Relaxed surfaces of FeRu3Te4Zr4 (P-43m)

Miller indices refer to the conventional cell with roughly a = 6.2 Å. A slab's termination, or an adsorbate's site, needn't be the most stable one. Unless it was free, the lattice is the bulk crystal's, which may come from another functional.

A (110) slab (6 Fe, 18 Ru, 24 Te and 24 Zr atoms), relaxed in r2SCAN+rVV10:
72
Lattice="8.7947 0 0 0 12.4376 0 0 0 28.2894" pbc="T T F"
Te 0 10.768 7.514
Te 4.397 10.798 7.644
Zr 0 7.676 7.713
Zr 4.397 7.604 7.796
Ru 2.188 9.184 7.772
Ru 6.607 9.184 7.772
Te 2.28 1.572 9.611
Te 6.515 1.572 9.611
Zr 2.287 4.672 9.707
Zr 6.508 4.672 9.707
Zr 2.201 10.9 9.734
Zr 6.594 10.9 9.734
Ru 0 12.426 9.745
Fe 4.397 12.392 9.738
Ru 0 6.235 9.823
Fe 4.397 6.274 9.868
Te 2.241 7.698 9.874
Te 6.554 7.698 9.874
Zr 4.397 1.561 11.821
Zr 0 1.565 11.852
Ru 2.21 3.193 11.874
Ru 6.584 3.193 11.874
Te 4.397 4.731 11.941
Te 4.397 10.944 11.892
Te 0 4.7 12.002
Zr 0 7.782 12.031
Zr 4.397 7.812 12.011
Ru 2.185 9.362 12.009
Ru 6.609 9.362 12.009
Te 0 10.961 11.983
Fe 0 0.034 14.102
Ru 4.397 0.052 14.094
Te 2.139 1.567 14.069
Te 6.655 1.567 14.069
Zr 2.166 4.739 14.139
Zr 6.628 4.739 14.139
Fe 0 6.253 14.187
Ru 4.397 6.271 14.195
Te 2.139 7.786 14.22
Te 6.655 7.786 14.22
Zr 2.166 10.958 14.151
Zr 6.628 10.958 14.151
Zr 0 1.563 16.258
Zr 4.397 1.593 16.279
Ru 2.185 3.143 16.28
Ru 6.609 3.143 16.28
Te 0 4.743 16.307
Te 0 10.919 16.287
Te 4.397 10.949 16.348
Te 4.397 4.726 16.397
Zr 0 7.783 16.437
Ru 2.21 9.412 16.415
Ru 6.584 9.412 16.415
Zr 4.397 7.78 16.469
Fe 4.397 0.055 18.421
Te 2.241 1.479 18.415
Te 6.554 1.479 18.415
Ru 0 0.016 18.466
Ru 0 6.207 18.545
Zr 2.201 4.681 18.556
Zr 6.594 4.681 18.556
Fe 4.397 6.173 18.551
Zr 2.287 10.891 18.582
Zr 6.508 10.891 18.582
Te 2.28 7.791 18.679
Te 6.515 7.791 18.679
Zr 4.397 1.385 20.493
Ru 2.188 2.966 20.517
Ru 6.607 2.966 20.517
Zr 0 1.457 20.576
Te 4.397 4.579 20.646
Te 0 4.55 20.776
